Relaxed structures: CuPd(110) on W2C(101) (ζ-Fe2N structure)

The metal film is strained to fit the substrate, and the learned potential PET-MAD placed it. DFT then relaxed the substrate's upper half and the film's two nearest planes, with the rest of the film rigid.

The strained film alone (28 Cu and 28 Pd atoms), relaxed in r2SCAN+rVV10:
56
Lattice="-7.0126 6.0644 0 -7.0126 -6.0644 0 0 0 28.613" pbc="T T F"
Pd -6.566 -4.189 16.645
Pd -10.572 -2.456 16.639
Cu -8.076 -2.013 16.64
Pd -5.562 -1.592 16.646
Cu -3.066 -1.143 16.637
Cu -12.08 -0.281 16.638
Pd -9.57 0.144 16.647
Cu -7.07 0.584 16.638
Pd -4.565 1.01 16.645
Cu -2.067 1.45 16.64
Cu -11.078 2.318 16.637
Pd -8.568 2.74 16.647
Cu -6.07 3.184 16.637
Pd -7.566 5.341 16.652
Cu -6.82 -5.575 18.771
Pd -8.321 -3.409 18.779
Cu -5.818 -2.978 18.772
Pd -3.312 -2.543 18.776
Cu -9.826 -1.243 18.774
Pd -7.318 -0.81 18.78
Cu -4.816 -0.377 18.771
Pd -2.309 0.056 18.784
Pd -11.325 0.921 18.782
Cu -8.823 1.355 18.772
Pd -6.317 1.789 18.779
Cu -3.815 2.221 18.771
Cu -7.823 3.953 18.773
Pd -5.316 4.388 18.78
Pd -6.048 -4.378 20.929
Pd -10.055 -2.645 20.929
Cu -7.55 -2.212 20.929
Pd -5.046 -1.779 20.929
Cu -2.541 -1.345 20.929
Cu -11.558 -0.479 20.929
Pd -9.053 -0.046 20.929
Cu -6.549 0.387 20.929
Pd -4.044 0.82 20.929
Cu -1.54 1.254 20.929
Cu -10.556 2.12 20.929
Pd -8.052 2.553 20.929
Cu -5.547 2.986 20.929
Pd -7.05 5.152 20.929
Pd -8.051 -3.511 23.026
Cu -5.547 -3.078 23.026
Cu -9.554 -1.345 23.026
Pd -7.05 -0.912 23.026
Cu -4.545 -0.479 23.026
Pd -2.041 -0.046 23.026
Cu -13.561 0.387 23.026
Pd -11.057 0.82 23.026
Cu -8.552 1.254 23.026
Pd -6.048 1.687 23.026
Cu -3.543 2.12 23.026
Pd -10.055 3.419 23.026
Cu -7.55 3.853 23.026
Pd -5.046 4.286 23.026

The substrate's slab alone (24 C and 48 W atoms), relaxed in r2SCAN+rVV10:
72
Lattice="-7.0126 6.0644 0 -7.0126 -6.0644 0 0 0 28.613" pbc="T T F"
C -4.879 -2.286 5.5
C -4.879 3.778 5.5
C -8.389 -3.821 5.686
W -6.372 -3.797 5.741
C -8.369 -0.767 5.712
C -1.356 -0.767 5.712
C -8.389 2.243 5.686
W -6.372 2.267 5.741
W -6.339 -0.765 5.763
W -6.339 5.299 5.763
W -10.357 -0.906 6.175
W -3.344 -0.906 6.175
W -10.374 2.391 6.168
W -3.362 2.391 6.168
W -8.213 -2.298 7.194
W -8.21 0.742 7.227
W -1.197 0.743 7.227
W -8.213 3.766 7.194
C -10.305 0.749 7.456
C -3.292 0.749 7.456
W -12.389 0.762 7.699
W -5.376 0.762 7.699
W -5.358 -2.315 7.8
W -5.358 3.75 7.8
W -10.125 -0.756 8.939
W -3.112 -0.756 8.939
W -10.127 2.262 8.934
W -3.115 2.262 8.934
C -8.67 -2.296 9.223
C -12.188 -0.734 9.216
C -5.175 -0.734 9.216
C -8.67 3.768 9.223
W -7.198 -3.777 9.523
W -7.24 -0.745 9.477
W -7.198 2.287 9.523
W -7.24 5.319 9.477
W -5.049 -2.303 10.667
W -12.001 0.723 10.724
W -4.988 0.723 10.724
W -5.049 3.761 10.667
C -7.088 -5.313 10.94
C -7.088 0.751 10.94
C -10.609 2.278 11.041
C -3.597 2.278 11.041
W -9.171 0.751 11.243
W -2.159 0.751 11.243
W -9.182 -2.264 11.262
W -9.182 3.801 11.262
W -7.01 -3.796 12.44
W -7.01 2.268 12.44
W -6.942 -0.696 12.473
W -6.942 5.369 12.473
C -5.54 -2.271 12.693
C -9.016 -0.727 12.739
C -2.004 -0.727 12.739
C -5.54 3.793 12.693
W -11.087 -0.723 12.958
W -4.074 -0.723 12.958
W -11.055 2.35 13.102
W -4.043 2.35 13.102
W -8.781 -2.454 13.936
W -8.781 3.611 13.936
W -8.956 0.863 14.107
W -1.944 0.863 14.107
W -12.971 0.701 14.482
C -10.94 0.706 14.532
W -5.958 0.701 14.482
C -3.927 0.706 14.532
W -6.189 -2.277 14.583
W -6.189 3.788 14.583
C -7.452 -3.9 14.833
C -7.452 2.165 14.833

The strained film alone (28 Cu and 28 Pd atoms), relaxed in r2SCAN+rVV10:
56
Lattice="-7.0126 6.0644 0 -7.0126 -6.0644 0 0 0 28.613" pbc="T T F"
Cu -8.867 -4.269 16.713
Cu -7.865 -1.67 16.713
Cu -2.856 -0.803 16.713
Cu -11.872 0.063 16.713
Cu -6.863 0.929 16.713
Cu -10.87 2.662 16.713
Cu -5.861 3.528 16.713
Pd -6.362 -3.837 16.751
Pd -10.37 -2.104 16.751
Pd -5.361 -1.238 16.751
Pd -9.368 0.495 16.751
Pd -4.359 1.361 16.751
Pd -8.366 3.094 16.751
Pd -7.364 5.693 16.751
Cu -6.861 -5.137 18.885
Pd -8.363 -2.972 18.889
Cu -5.859 -2.538 18.885
Pd -3.354 -2.105 18.889
Pd -12.371 -1.239 18.889
Cu -9.867 -0.806 18.885
Pd -7.362 -0.372 18.889
Cu -4.858 0.061 18.885
Pd -2.353 0.494 18.889
Pd -11.369 1.36 18.889
Cu -8.865 1.793 18.885
Pd -6.36 2.227 18.889
Cu -3.856 2.66 18.885
Cu -7.863 4.392 18.885
Cu -8.863 -4.271 21.051
Pd -6.359 -3.838 21.051
Pd -10.366 -2.105 21.051
Cu -7.861 -1.672 21.051
Pd -5.357 -1.239 21.051
Cu -2.852 -0.805 21.051
Cu -11.869 0.061 21.051
Pd -9.364 0.494 21.051
Cu -6.86 0.927 21.051
Pd -4.355 1.36 21.051
Cu -10.867 2.66 21.051
Pd -8.362 3.093 21.051
Cu -5.858 3.526 21.051
Pd -7.36 5.692 21.051
Cu -6.86 -5.137 23.149
Pd -8.362 -2.971 23.149
Cu -5.858 -2.538 23.149
Pd -3.353 -2.105 23.149
Pd -12.37 -1.239 23.149
Cu -9.865 -0.805 23.149
Pd -7.36 -0.372 23.149
Cu -4.856 0.061 23.149
Pd -2.351 0.494 23.149
Pd -11.368 1.36 23.149
Cu -8.863 1.794 23.149
Pd -6.359 2.227 23.149
Cu -3.854 2.66 23.149
Cu -7.861 4.393 23.149
